Relaxed structures from a DFT study of O at the Σ3 (112)[1-10] symmetric tilt grain boundary in fcc Al

They can include metastable forms and reference structures, such as a clean host or a free molecule. Learned potentials proposed many of the starting structures, and made any amorphous part.

A periodic cell (128 Al and 1 O atoms), relaxed in r2SCAN with the first 16 atoms held:
129
Lattice="5.6493 6.9189 0 -5.6493 6.9189 0 0 0 26.7754" pbc="T T T"
Al -3.531 4.851 0.653
Al -0.706 4.851 0.653
Al 2.118 4.851 0.653
Al -0.706 11.77 0.653
Al -2.118 2.657 1.684
Al 0.706 2.657 1.684
Al -2.118 9.576 1.684
Al 0.706 9.576 1.684
Al -4.943 6.509 25.64
Al -2.118 6.509 25.64
Al 0.706 6.509 25.64
Al 3.531 6.509 25.64
Al -0.706 1.928 26.274
Al -3.531 8.847 26.274
Al -0.706 8.847 26.274
Al 2.118 8.847 26.274
Al -3.532 7.239 2.21
Al -0.708 7.237 2.21
Al 2.118 7.24 2.21
Al 4.94 7.241 2.215
Al -2.122 4.983 3.146
Al 0.703 4.981 3.145
Al 3.528 4.983 3.146
Al 0.704 11.9 3.142
Al 2.117 2.65 4.05
Al -0.707 2.651 4.046
Al -0.71 9.566 4.046
Al 2.117 9.568 4.046
Al -4.949 7.258 4.757
Al -2.128 7.256 4.758
Al 0.697 7.256 4.753
Al 3.525 7.256 4.759
Al -3.542 4.962 5.601
Al -0.718 4.955 5.599
Al 2.109 4.955 5.602
Al -0.716 11.879 5.604
Al -2.134 2.633 6.448
Al 0.691 2.632 6.449
Al -2.136 9.553 6.445
Al 0.691 9.554 6.446
Al -3.55 7.248 7.246
Al -0.726 7.247 7.237
Al 2.098 7.245 7.24
Al 4.925 7.247 7.246
Al -2.144 4.939 8.041
Al 0.682 4.936 8.038
Al 3.509 4.936 8.045
Al 0.685 11.864 8.059
Al -0.73 2.622 8.877
Al 2.094 2.623 8.876
Al -0.731 9.553 8.869
Al 2.089 9.553 8.866
Al -2.142 7.232 9.708
Al 0.674 7.229 9.705
Al 3.493 7.232 9.707
Al -4.974 7.239 9.755
Al -3.567 4.934 10.49
Al -0.738 4.929 10.471
Al 2.081 4.929 10.472
Al -0.738 11.853 10.487
Al 0.67 2.617 11.306
Al -2.144 9.533 11.287
Al 0.672 9.485 11.282
Al 3.49 9.532 11.284
Al 2.088 7.249 12.264
Al -3.519 7.274 12.268
Al -0.754 7.251 12.268
Al 4.85 7.284 12.263
Al -2.152 4.853 12.862
Al 3.479 4.857 12.866
Al 0.664 4.962 12.885
Al 0.669 11.671 12.882
O -4.989 6.62 13.279
Al 0.665 2.368 14.016
Al 0.664 8.94 14.029
Al -2.175 8.987 14.03
Al 3.504 8.993 14.033
Al -0.77 4.337 15.125
Al 2.099 4.338 15.125
Al -0.757 11.154 15.11
Al 2.088 11.156 15.11
Al -4.985 6.632 15.286
Al -2.187 6.606 15.617
Al 0.669 6.617 15.613
Al 3.519 6.608 15.61
Al -0.721 1.916 16.489
Al -3.595 8.839 16.494
Al -0.754 8.843 16.533
Al 2.09 8.842 16.533
Al -2.158 4.24 17.463
Al 0.67 4.239 17.457
Al -2.153 11.153 17.466
Al 0.671 11.159 17.46
Al -3.577 6.552 18.129
Al 4.925 6.554 18.125
Al -0.742 6.554 18.154
Al 2.088 6.555 18.156
Al 0.677 1.921 18.974
Al -2.153 8.837 18.984
Al 0.679 8.842 18.99
Al 3.51 8.839 18.987
Al -0.729 4.241 19.854
Al 2.094 4.242 19.855
Al -0.732 11.157 19.858
Al 2.098 11.156 19.858
Al -4.962 6.545 20.635
Al -2.141 6.545 20.628
Al 0.688 6.545 20.639
Al 3.521 6.547 20.629
Al -0.723 1.93 21.438
Al -3.547 8.848 21.436
Al -0.725 8.848 21.435
Al 2.104 8.85 21.438
Al -2.127 4.24 22.282
Al 0.698 4.236 22.282
Al -2.128 11.158 22.282
Al 0.698 11.152 22.281
Al -3.536 6.541 23.112
Al -0.712 6.545 23.116
Al 2.117 6.543 23.113
Al 4.936 6.543 23.113
Al 0.7 1.923 23.869
Al -2.124 8.842 23.866
Al 0.701 8.84 23.869
Al 3.526 8.843 23.868
Al -0.707 4.229 24.706
Al 2.12 4.229 24.706
Al -0.701 11.146 24.701
Al 2.12 11.147 24.703

A periodic cell (128 Al and 1 O atoms), relaxed in r2SCAN with the first 16 atoms held:
129
Lattice="5.6493 6.9189 0 -5.6493 6.9189 0 0 0 26.7754" pbc="T T T"
Al -3.531 4.851 0.653
Al -0.706 4.851 0.653
Al 2.118 4.851 0.653
Al -0.706 11.77 0.653
Al -2.118 2.657 1.684
Al 0.706 2.657 1.684
Al -2.118 9.576 1.684
Al 0.706 9.576 1.684
Al -4.943 6.509 25.64
Al -2.118 6.509 25.64
Al 0.706 6.509 25.64
Al 3.531 6.509 25.64
Al -0.706 1.928 26.274
Al -3.531 8.847 26.274
Al -0.706 8.847 26.274
Al 2.118 8.847 26.274
Al -3.536 7.248 2.186
Al -0.708 7.248 2.194
Al 2.112 7.248 2.192
Al 4.941 7.252 2.19
Al -2.123 5.003 3.133
Al 0.701 5.001 3.132
Al 3.525 5.002 3.131
Al 0.702 11.922 3.131
Al -0.711 2.69 4.035
Al 2.117 2.688 4.036
Al -0.71 9.607 4.035
Al 2.113 9.608 4.035
Al -4.949 7.3 4.723
Al -2.128 7.3 4.731
Al 0.698 7.299 4.73
Al 3.522 7.301 4.731
Al -3.543 5.015 5.578
Al -0.717 5.014 5.579
Al 2.107 5.013 5.579
Al -0.718 11.932 5.577
Al -2.137 2.698 6.427
Al 0.69 2.699 6.427
Al -2.131 9.618 6.428
Al 0.689 9.617 6.432
Al -3.551 7.317 7.207
Al -0.725 7.315 7.211
Al 2.098 7.318 7.211
Al 4.923 7.316 7.208
Al -2.146 5.014 8.02
Al 0.683 5.016 8.017
Al 3.51 5.015 8.018
Al 0.682 11.934 8.022
Al -0.739 2.716 8.839
Al 2.102 2.718 8.839
Al -0.728 9.63 8.859
Al 2.09 9.632 8.86
Al -4.972 7.327 9.671
Al -2.151 7.329 9.667
Al 0.677 7.332 9.673
Al 3.503 7.329 9.667
Al -0.745 5.034 10.44
Al 2.093 5.033 10.439
Al -3.57 5.025 10.456
Al -0.733 11.944 10.455
Al 0.677 2.744 11.217
Al -2.153 2.729 11.278
Al -2.145 9.649 11.28
Al 0.673 9.645 11.307
Al -0.741 7.342 12.161
Al 2.079 7.341 12.16
Al -3.573 7.362 12.169
Al 4.906 7.366 12.164
Al -2.17 5.026 12.87
Al 0.666 5.013 12.859
Al 3.502 5.027 12.869
Al 0.664 11.972 12.901
Al 0.667 2.122 13.882
Al -2.142 8.893 14.017
Al 0.666 8.868 14.05
Al 3.473 8.911 14.006
Al -0.762 4.208 15.03
Al 2.093 4.204 15.032
Al -0.751 11.074 15.036
Al 2.075 11.078 15.039
O 0.659 1.231 15.551
Al 0.665 6.505 15.638
Al -2.14 6.478 15.681
Al 3.464 6.48 15.669
Al -4.987 6.32 15.773
Al -0.732 8.76 16.539
Al 2.066 8.761 16.538
Al -0.819 1.878 16.56
Al -3.5 8.786 16.556
Al -2.17 4.169 17.443
Al 0.665 4.155 17.419
Al -2.148 11.085 17.442
Al 0.666 11.043 17.459
Al -3.554 6.484 18.201
Al -0.73 6.482 18.169
Al 2.07 6.48 18.168
Al 4.893 6.481 18.202
Al 0.672 1.866 18.988
Al -2.136 8.787 19.018
Al 0.677 8.778 19.019
Al 3.485 8.788 19.021
Al 2.092 4.188 19.846
Al -0.733 4.189 19.853
Al -0.731 11.114 19.859
Al 2.088 11.113 19.867
Al -4.962 6.507 20.657
Al -2.134 6.501 20.658
Al 0.686 6.497 20.657
Al 3.509 6.502 20.655
Al -0.728 1.892 21.445
Al -3.549 8.814 21.448
Al -0.725 8.809 21.454
Al 2.098 8.809 21.454
Al -2.125 4.206 22.284
Al 0.698 4.204 22.284
Al -2.126 11.124 22.289
Al 0.699 11.126 22.29
Al -3.536 6.517 23.118
Al -0.713 6.518 23.125
Al 2.113 6.517 23.122
Al 4.936 6.515 23.118
Al 0.7 1.901 23.873
Al -2.124 8.821 23.875
Al 0.701 8.821 23.879
Al 3.529 8.821 23.875
Al -0.704 4.214 24.709
Al 2.122 4.217 24.707
Al -0.705 11.136 24.711
Al 2.122 11.136 24.71

A periodic cell (128 Al and 1 O atoms), relaxed in r2SCAN with the first 16 atoms held:
129
Lattice="5.6493 6.9189 0 -5.6493 6.9189 0 0 0 26.7754" pbc="T T T"
Al -3.531 4.851 0.653
Al -0.706 4.851 0.653
Al 2.118 4.851 0.653
Al -0.706 11.77 0.653
Al -2.118 2.657 1.684
Al 0.706 2.657 1.684
Al -2.118 9.576 1.684
Al 0.706 9.576 1.684
Al -4.943 6.509 25.64
Al -2.118 6.509 25.64
Al 0.706 6.509 25.64
Al 3.531 6.509 25.64
Al -0.706 1.928 26.274
Al -3.531 8.847 26.274
Al -0.706 8.847 26.274
Al 2.118 8.847 26.274
Al -3.533 7.249 2.181
Al 2.115 7.25 2.184
Al -0.709 7.251 2.184
Al 4.938 7.25 2.188
Al -2.125 5.012 3.127
Al 0.7 5.011 3.132
Al 3.524 5.013 3.134
Al 0.699 11.933 3.129
Al -0.711 2.704 4.039
Al 2.113 2.708 4.043
Al -0.711 9.629 4.04
Al 2.113 9.623 4.036
Al -4.954 7.32 4.719
Al -2.129 7.321 4.718
Al 0.693 7.321 4.722
Al 3.522 7.318 4.726
Al -3.545 5.039 5.577
Al -0.72 5.039 5.576
Al 2.104 5.042 5.588
Al -0.719 11.961 5.583
Al -2.136 2.731 6.433
Al 0.688 2.737 6.439
Al -2.134 9.66 6.435
Al 0.692 9.653 6.432
Al -3.548 7.359 7.191
Al -0.73 7.36 7.182
Al 2.097 7.354 7.191
Al 4.923 7.353 7.197
Al -2.143 5.049 8.015
Al 0.671 5.055 8.013
Al 3.506 5.061 8.044
Al 0.693 11.972 8.016
Al -0.738 2.757 8.872
Al 2.082 2.755 8.857
Al -0.727 9.679 8.862
Al 2.099 9.681 8.871
Al -2.15 7.343 9.628
Al -4.96 7.38 9.639
Al 0.662 7.382 9.64
Al 3.5 7.374 9.651
Al -3.55 5.07 10.476
Al -0.749 5.072 10.477
Al 2.019 5.11 10.46
Al -0.673 12.018 10.465
Al -2.153 2.806 11.339
Al 0.659 2.793 11.323
Al -2.151 9.563 11.277
Al 0.685 9.708 11.316
O 3.491 4.483 11.484
Al -3.562 7.406 12.115
Al -0.75 7.409 12.117
Al 2.055 7.471 12.099
Al 4.936 7.468 12.101
Al -2.157 5.133 12.918
Al 0.644 5.189 12.959
Al 0.691 12.089 12.954
Al 3.49 5.413 13.12
Al 0.672 1.847 14.092
Al -2.16 8.728 14.107
Al 0.655 8.777 14.085
Al 3.492 8.753 14.102
Al -0.751 4.091 15.012
Al 2.083 4.086 14.994
Al -0.759 11.005 14.995
Al 2.079 11.015 15.017
Al -4.986 6.42 15.702
Al -2.162 6.413 15.699
Al 0.662 6.421 15.693
Al 3.484 6.436 15.77
Al -0.745 1.798 16.573
Al -3.576 8.71 16.566
Al -0.748 8.714 16.564
Al 2.07 8.72 16.573
Al -2.161 4.118 17.422
Al 0.669 4.122 17.415
Al -2.162 11.033 17.414
Al 0.662 11.039 17.417
Al -3.569 6.435 18.183
Al -0.745 6.438 18.181
Al 2.071 6.437 18.195
Al 4.913 6.439 18.195
Al 0.677 1.827 19.014
Al -2.15 8.744 19.009
Al 0.675 8.748 19.011
Al 3.5 8.747 19.013
Al -0.732 4.152 19.84
Al 2.091 4.152 19.84
Al -0.736 11.071 19.841
Al 2.089 11.072 19.841
Al -4.961 6.466 20.655
Al -2.139 6.467 20.653
Al 0.685 6.467 20.656
Al 3.51 6.467 20.657
Al 2.099 8.784 21.449
Al -0.723 1.866 21.451
Al -3.547 8.783 21.452
Al -0.727 8.783 21.451
Al -2.127 4.184 22.279
Al 0.698 4.182 22.281
Al -2.129 11.1 22.284
Al 0.697 11.103 22.281
Al -3.535 6.499 23.122
Al -0.714 6.5 23.123
Al 2.112 6.5 23.122
Al 4.935 6.5 23.12
Al 0.699 1.887 23.873
Al -2.123 8.803 23.874
Al 0.702 8.806 23.872
Al 3.525 8.805 23.872
Al -0.707 4.212 24.705
Al 2.12 4.21 24.704
Al -0.704 11.128 24.705
Al 2.122 11.127 24.705

A periodic cell (128 Al and 1 O atoms), relaxed in r2SCAN with the first 16 atoms held:
129
Lattice="5.6493 6.9189 0 -5.6493 6.9189 0 0 0 26.7754" pbc="T T T"
Al -3.531 4.851 0.653
Al -0.706 4.851 0.653
Al 2.118 4.851 0.653
Al -0.706 11.77 0.653
Al -2.118 2.657 1.684
Al 0.706 2.657 1.684
Al -2.118 9.576 1.684
Al 0.706 9.576 1.684
Al -4.943 6.509 25.64
Al -2.118 6.509 25.64
Al 0.706 6.509 25.64
Al 3.531 6.509 25.64
Al -0.706 1.928 26.274
Al -3.531 8.847 26.274
Al -0.706 8.847 26.274
Al 2.118 8.847 26.274
Al -3.534 7.244 2.211
Al -0.709 7.247 2.21
Al 2.117 7.244 2.204
Al 4.939 7.244 2.214
Al -2.123 4.991 3.142
Al 0.702 4.989 3.143
Al 3.529 4.988 3.145
Al 0.699 11.908 3.145
Al -0.71 2.665 4.044
Al 2.115 2.666 4.048
Al -0.709 9.582 4.046
Al 2.115 9.582 4.046
Al -4.95 7.271 4.758
Al -2.127 7.271 4.753
Al 0.698 7.274 4.755
Al 3.522 7.273 4.757
Al -3.541 4.981 5.597
Al -0.719 4.981 5.595
Al 2.107 4.981 5.597
Al -0.716 11.897 5.596
Al -2.135 2.658 6.444
Al 0.689 2.657 6.446
Al -2.136 9.574 6.444
Al 0.692 9.576 6.446
Al -3.551 7.27 7.245
Al -0.724 7.27 7.24
Al 2.101 7.268 7.248
Al 4.924 7.269 7.245
Al -2.141 4.961 8.041
Al 0.681 4.96 8.044
Al 3.506 4.963 8.047
Al 0.682 11.886 8.042
Al -0.729 2.649 8.874
Al 2.091 2.652 8.869
Al -0.732 9.575 8.871
Al 2.095 9.57 8.872
Al -4.978 7.264 9.739
Al -2.15 7.27 9.717
Al 0.679 7.267 9.721
Al 3.506 7.263 9.74
Al -3.561 4.97 10.464
Al -0.737 4.972 10.47
Al 2.087 4.971 10.47
Al -0.736 11.894 10.481
Al -2.142 2.66 11.283
Al 0.673 2.659 11.281
Al -2.149 9.574 11.283
Al 0.681 9.575 11.279
Al -0.74 7.311 12.232
Al -3.574 7.31 12.26
Al 2.093 7.307 12.263
Al 4.908 7.311 12.39
Al 3.502 4.924 12.864
Al -2.167 4.974 12.867
Al 0.678 4.975 12.87
Al 0.66 11.843 12.858
Al 0.699 2.278 13.961
Al -2.14 9.008 14.015
Al 0.665 9.002 14.016
Al 3.466 9.191 13.965
Al 2.115 4.329 15.104
Al -0.749 4.368 15.087
Al -4.873 6.731 15.097
Al 3.384 6.724 15.129
Al -0.74 11.115 15.079
Al 2.04 11.252 15.105
Al -2.16 6.635 15.616
Al 0.665 6.631 15.618
O 4.914 7.042 16.207
Al -0.742 2.015 16.459
Al -0.744 8.826 16.544
Al -3.568 8.865 16.493
Al 2.085 8.865 16.494
Al -2.152 4.252 17.441
Al 0.665 4.252 17.441
Al -2.16 11.125 17.461
Al 0.674 11.123 17.462
Al -3.573 6.533 18.138
Al 2.092 6.535 18.128
Al 4.911 6.506 18.071
Al -0.74 6.554 18.151
Al 0.659 1.893 18.957
Al -2.159 8.826 18.993
Al 0.688 8.827 18.994
Al 3.519 8.809 18.953
Al -0.731 4.223 19.848
Al 2.081 4.215 19.856
Al -0.734 11.142 19.868
Al 2.099 11.139 19.858
Al -4.968 6.528 20.639
Al -2.147 6.533 20.636
Al 0.692 6.532 20.635
Al 3.515 6.525 20.64
Al -0.728 1.918 21.426
Al -3.555 8.833 21.432
Al -0.725 8.832 21.436
Al 2.104 8.832 21.432
Al -2.13 4.228 22.272
Al 0.692 4.227 22.273
Al -2.131 11.141 22.286
Al 0.697 11.14 22.286
Al -3.54 6.531 23.106
Al -0.715 6.53 23.106
Al 2.113 6.534 23.107
Al 4.933 6.534 23.114
Al 0.699 1.916 23.86
Al -2.129 8.832 23.862
Al 0.702 8.835 23.863
Al 3.526 8.836 23.862
Al -0.705 4.225 24.703
Al 2.117 4.228 24.703
Al -0.708 11.14 24.703
Al 2.123 11.147 24.701

A periodic cell (128 Al and 1 O atoms), relaxed in r2SCAN with the first 16 atoms held:
129
Lattice="5.6493 6.9189 0 -5.6493 6.9189 0 0 0 26.7754" pbc="T T T"
Al -3.531 4.851 0.653
Al -0.706 4.851 0.653
Al 2.118 4.851 0.653
Al -0.706 11.77 0.653
Al -2.118 2.657 1.684
Al 0.706 2.657 1.684
Al -2.118 9.576 1.684
Al 0.706 9.576 1.684
Al -4.943 6.509 25.64
Al -2.118 6.509 25.64
Al 0.706 6.509 25.64
Al 3.531 6.509 25.64
Al -0.706 1.928 26.274
Al -3.531 8.847 26.274
Al -0.706 8.847 26.274
Al 2.118 8.847 26.274
Al -3.532 7.247 2.188
Al -0.709 7.247 2.191
Al 2.118 7.248 2.193
Al 4.945 7.246 2.187
Al -2.12 5.002 3.134
Al 0.703 5.003 3.134
Al 3.53 5.002 3.13
Al 0.702 11.92 3.134
Al -0.708 2.684 4.04
Al 2.116 2.684 4.034
Al -0.707 9.606 4.038
Al 2.118 9.603 4.039
Al -4.952 7.298 4.729
Al -2.124 7.299 4.73
Al 0.701 7.299 4.735
Al 3.526 7.301 4.735
Al -3.541 5.01 5.583
Al -0.716 5.011 5.584
Al 2.11 5.01 5.575
Al -0.719 11.931 5.582
Al -2.135 2.7 6.433
Al 0.693 2.697 6.425
Al -2.131 9.614 6.423
Al 0.695 9.621 6.432
Al -3.549 7.314 7.204
Al -0.723 7.318 7.207
Al 2.102 7.322 7.212
Al 4.925 7.317 7.215
Al -2.139 5.016 8.021
Al 0.686 5.013 8.019
Al 3.511 5.012 8.013
Al 0.685 11.938 8.019
Al 2.092 2.715 8.839
Al -0.733 2.716 8.854
Al -0.72 9.637 8.853
Al 2.1 9.643 8.86
Al -4.963 7.326 9.677
Al -2.147 7.322 9.675
Al 0.684 7.339 9.672
Al 3.501 7.338 9.672
Al 2.098 5.023 10.44
Al -3.558 5.046 10.472
Al -0.736 5.034 10.462
Al -0.727 11.945 10.456
Al 0.67 2.708 11.271
Al -2.14 2.765 11.301
Al -2.139 9.615 11.259
Al 0.672 9.682 11.305
Al -3.56 7.356 12.193
Al -0.768 7.359 12.186
Al 4.952 7.363 12.185
Al 2.087 7.497 12.152
O 2.102 5.638 12.289
Al 3.655 4.848 12.936
Al 0.523 4.891 12.945
Al -2.188 5.046 12.921
Al 0.701 11.968 12.921
Al 0.675 2.034 14.031
Al -2.163 8.959 14.024
Al 0.66 8.86 14.061
Al 3.503 8.852 14.065
Al -0.788 4.172 15.109
Al 2.079 4.176 15.147
Al -0.708 11.1 15.116
Al 2.079 11.07 15.067
Al -4.975 6.52 15.642
Al -2.168 6.517 15.632
Al 0.656 6.493 15.64
Al 3.501 6.492 15.663
Al -3.571 8.768 16.544
Al -0.753 8.761 16.549
Al -0.741 1.846 16.555
Al 2.077 8.756 16.558
Al -2.168 4.168 17.459
Al 0.657 4.169 17.463
Al -2.144 11.09 17.465
Al 0.682 11.085 17.464
Al -3.565 6.486 18.172
Al -0.746 6.485 18.167
Al 2.081 6.482 18.167
Al 4.918 6.487 18.173
Al 0.678 1.866 19.004
Al -2.149 8.785 19.005
Al 0.675 8.777 19.008
Al 3.503 8.781 19.005
Al -0.736 4.188 19.86
Al 2.093 4.19 19.855
Al -0.725 11.108 19.86
Al 2.094 11.109 19.862
Al 0.684 6.5 20.65
Al -4.962 6.502 20.654
Al -2.139 6.503 20.653
Al 3.512 6.499 20.651
Al -0.724 1.895 21.452
Al -3.552 8.814 21.45
Al -0.726 8.814 21.453
Al 2.099 8.81 21.451
Al -2.126 4.206 22.29
Al 0.694 4.207 22.29
Al -2.128 11.126 22.289
Al 0.699 11.127 22.29
Al -3.538 6.521 23.123
Al -0.715 6.518 23.123
Al 2.11 6.519 23.124
Al 4.937 6.519 23.121
Al 0.702 1.903 23.875
Al -2.128 8.823 23.875
Al 0.7 8.821 23.875
Al 3.524 8.822 23.874
Al -0.708 4.218 24.709
Al 2.119 4.217 24.709
Al -0.703 11.138 24.707
Al 2.117 11.138 24.71

A periodic cell (128 Al and 1 O atoms), relaxed in r2SCAN with the first 16 atoms held:
129
Lattice="5.6493 6.9189 0 -5.6493 6.9189 0 0 0 26.7754" pbc="T T T"
Al -3.531 4.851 0.653
Al -0.706 4.851 0.653
Al 2.118 4.851 0.653
Al -0.706 11.77 0.653
Al -2.118 2.657 1.684
Al 0.706 2.657 1.684
Al -2.118 9.576 1.684
Al 0.706 9.576 1.684
Al -4.943 6.509 25.64
Al -2.118 6.509 25.64
Al 0.706 6.509 25.64
Al 3.531 6.509 25.64
Al -0.706 1.928 26.274
Al -3.531 8.847 26.274
Al -0.706 8.847 26.274
Al 2.118 8.847 26.274
Al -3.533 7.254 2.173
Al -0.708 7.254 2.17
Al 2.114 7.255 2.176
Al 4.939 7.254 2.175
Al -2.124 5.02 3.127
Al 0.701 5.022 3.128
Al 3.525 5.02 3.127
Al 0.702 11.944 3.124
Al -0.712 2.723 4.035
Al 2.115 2.724 4.033
Al -0.708 9.643 4.035
Al 2.112 9.642 4.036
Al -4.952 7.339 4.715
Al -2.127 7.336 4.706
Al 0.696 7.336 4.713
Al 3.519 7.337 4.71
Al -3.544 5.061 5.576
Al -0.719 5.062 5.578
Al 2.107 5.065 5.578
Al -0.72 11.981 5.576
Al -2.143 2.756 6.426
Al 0.693 2.761 6.427
Al -2.125 9.677 6.426
Al 0.69 9.673 6.443
Al -3.544 7.377 7.178
Al -0.724 7.376 7.191
Al 2.098 7.378 7.19
Al 4.922 7.379 7.179
Al -2.144 5.086 8.023
Al 0.685 5.084 8.037
Al 3.512 5.086 8.026
Al 0.685 11.991 8.023
Al -0.754 2.794 8.824
Al 2.12 2.796 8.824
Al -0.725 9.715 8.881
Al 2.093 9.714 8.883
Al -4.972 7.389 9.594
Al -2.142 7.421 9.632
Al 0.679 7.409 9.634
Al 3.501 7.419 9.633
Al -3.551 5.114 10.48
Al -0.739 5.106 10.484
Al 2.087 5.104 10.486
Al -0.742 12.035 10.482
Al 0.678 2.794 11.139
Al -2.136 2.868 11.377
Al -2.158 9.782 11.373
Al 0.679 9.789 11.354
Al -3.571 7.486 12.039
Al 4.918 7.488 12.039
Al -0.731 7.483 12.054
Al 2.077 7.484 12.055
Al 0.669 5.209 12.9
Al 0.669 12.146 12.949
Al -2.173 5.295 12.957
Al 3.519 5.29 12.963
O 0.666 3.576 13.945
Al 0.672 1.676 14.076
Al -2.141 8.613 14.123
Al 3.48 8.617 14.12
Al 0.671 8.707 14.09
Al -0.832 4.044 15.011
Al 2.166 4.038 15.013
Al -0.74 10.936 14.963
Al 2.074 10.937 14.961
Al -4.983 6.325 15.718
Al -2.167 6.349 15.74
Al 3.496 6.348 15.736
Al 0.665 6.364 15.705
Al -0.739 1.744 16.56
Al -3.569 8.662 16.559
Al -0.737 8.655 16.568
Al 2.072 8.653 16.566
Al -2.174 4.074 17.427
Al 0.666 4.078 17.401
Al -2.138 10.991 17.426
Al 0.669 10.992 17.407
Al -3.573 6.402 18.198
Al -0.741 6.394 18.191
Al 2.086 6.397 18.192
Al 4.913 6.402 18.196
Al 0.681 1.798 19.001
Al -2.147 8.712 19.014
Al 0.682 8.713 19.017
Al 3.507 8.71 19.011
Al -0.732 4.122 19.835
Al 2.097 4.123 19.837
Al -0.726 11.039 19.843
Al 2.093 11.036 19.845
Al -4.96 6.442 20.658
Al -2.135 6.439 20.655
Al 0.689 6.441 20.654
Al 3.514 6.44 20.659
Al -0.722 1.843 21.447
Al -3.55 8.763 21.448
Al -0.722 8.757 21.452
Al 2.106 8.759 21.453
Al -2.122 4.162 22.283
Al 0.701 4.162 22.281
Al -2.127 11.083 22.283
Al 0.699 11.083 22.285
Al -3.536 6.487 23.124
Al -0.711 6.487 23.12
Al 2.117 6.485 23.119
Al 4.938 6.483 23.122
Al 0.703 1.872 23.876
Al -2.121 8.793 23.873
Al 0.705 8.794 23.872
Al 3.528 8.794 23.874
Al -0.702 4.203 24.709
Al 2.12 4.203 24.707
Al -0.699 11.121 24.705
Al 2.123 11.122 24.706

A periodic cell (127 Al and 1 O atoms), relaxed in r2SCAN with the first 16 atoms held:
128
Lattice="5.6493 6.9189 0 -5.6493 6.9189 0 0 0 26.7754" pbc="T T T"
Al -3.531 4.851 0.653
Al -0.706 4.851 0.653
Al 2.118 4.851 0.653
Al -0.706 11.77 0.653
Al -2.118 2.657 1.684
Al 0.706 2.657 1.684
Al -2.118 9.576 1.684
Al 0.706 9.576 1.684
Al -4.943 6.509 25.64
Al -2.118 6.509 25.64
Al 0.706 6.509 25.64
Al 3.531 6.509 25.64
Al -0.706 1.928 26.274
Al -3.531 8.847 26.274
Al -0.706 8.847 26.274
Al 2.118 8.847 26.274
Al -3.536 7.261 2.184
Al -0.71 7.258 2.171
Al 2.117 7.259 2.18
Al 4.941 7.261 2.185
Al -2.123 5.037 3.135
Al 0.702 5.034 3.14
Al 3.526 5.037 3.137
Al 0.699 11.957 3.138
Al -0.706 2.75 4.056
Al 2.111 2.751 4.057
Al -0.711 9.672 4.055
Al 2.112 9.671 4.055
Al -4.954 7.37 4.721
Al -2.127 7.368 4.716
Al 0.696 7.366 4.713
Al 3.521 7.367 4.723
Al -3.548 5.1 5.6
Al -0.715 5.101 5.598
Al 2.107 5.103 5.604
Al -0.721 12.023 5.603
Al -2.134 2.812 6.468
Al 0.696 2.817 6.478
Al -2.13 9.733 6.467
Al 0.683 9.736 6.479
Al -3.555 7.439 7.18
Al -0.718 7.436 7.175
Al 2.101 7.438 7.189
Al 4.922 7.439 7.193
Al -2.138 5.154 8.039
Al 0.694 5.149 8.06
Al 3.513 5.152 8.076
Al 0.676 12.072 8.064
Al -0.726 2.884 8.916
Al 2.095 9.807 8.912
Al 2.102 2.884 8.956
Al -0.735 9.805 8.95
Al -4.975 7.511 9.615
Al -2.147 7.505 9.57
Al 0.685 7.515 9.613
Al 3.502 7.504 9.624
Al -3.548 5.221 10.506
Al -0.739 5.221 10.501
Al 2.11 5.217 10.565
Al -0.757 12.133 10.569
Al -2.147 2.988 11.418
Al 0.662 2.992 11.46
Al 0.69 9.908 11.453
Al -2.151 10.101 11.783
Al -3.534 7.64 11.948
Al -0.768 7.638 11.95
Al 2.112 7.561 12.018
Al 4.88 7.552 12.022
Al -2.152 5.41 12.994
Al 0.629 5.474 12.964
Al 0.719 12.394 12.973
O -2.154 10.329 13.698
Al 0.665 1.587 14.12
Al -2.151 8.423 14.139
Al 0.676 8.504 14.122
Al 3.494 8.593 14.122
Al 2.047 3.991 14.786
Al -0.707 10.909 14.789
Al -0.738 3.938 14.859
Al 2.075 10.859 14.86
Al -2.154 6.217 15.74
Al -4.995 6.257 15.712
Al 0.681 6.256 15.71
Al 3.492 6.274 15.699
Al -3.566 8.616 16.523
Al -0.738 8.618 16.522
Al -0.744 1.67 16.553
Al 2.084 8.591 16.554
Al 0.671 4.005 17.336
Al -2.153 10.917 17.297
Al 0.673 10.925 17.336
Al -2.149 3.994 17.36
Al -3.566 6.345 18.17
Al -0.736 6.344 18.168
Al 2.092 6.325 18.156
Al 4.911 6.329 18.16
Al 0.686 1.739 18.984
Al -2.142 8.664 18.964
Al 0.681 8.662 18.989
Al 3.509 8.657 18.995
Al -0.721 4.071 19.801
Al 2.099 4.069 19.788
Al -0.727 10.99 19.791
Al 2.097 10.994 19.799
Al -4.958 6.397 20.635
Al -2.135 6.4 20.63
Al 0.695 6.397 20.631
Al 3.515 6.396 20.621
Al -0.715 1.803 21.429
Al -3.542 8.723 21.425
Al -0.724 8.724 21.428
Al 2.105 8.721 21.429
Al -2.121 4.136 22.257
Al 0.705 4.13 22.258
Al -2.122 11.05 22.254
Al 0.7 11.053 22.256
Al -3.534 6.459 23.102
Al -0.709 6.464 23.105
Al 2.118 6.465 23.106
Al 4.942 6.461 23.101
Al 0.706 1.858 23.864
Al -2.12 8.772 23.868
Al 0.705 8.775 23.864
Al 3.533 8.777 23.86
Al -0.702 4.194 24.695
Al 2.125 4.194 24.697
Al -0.702 11.113 24.695
Al 2.127 11.113 24.695
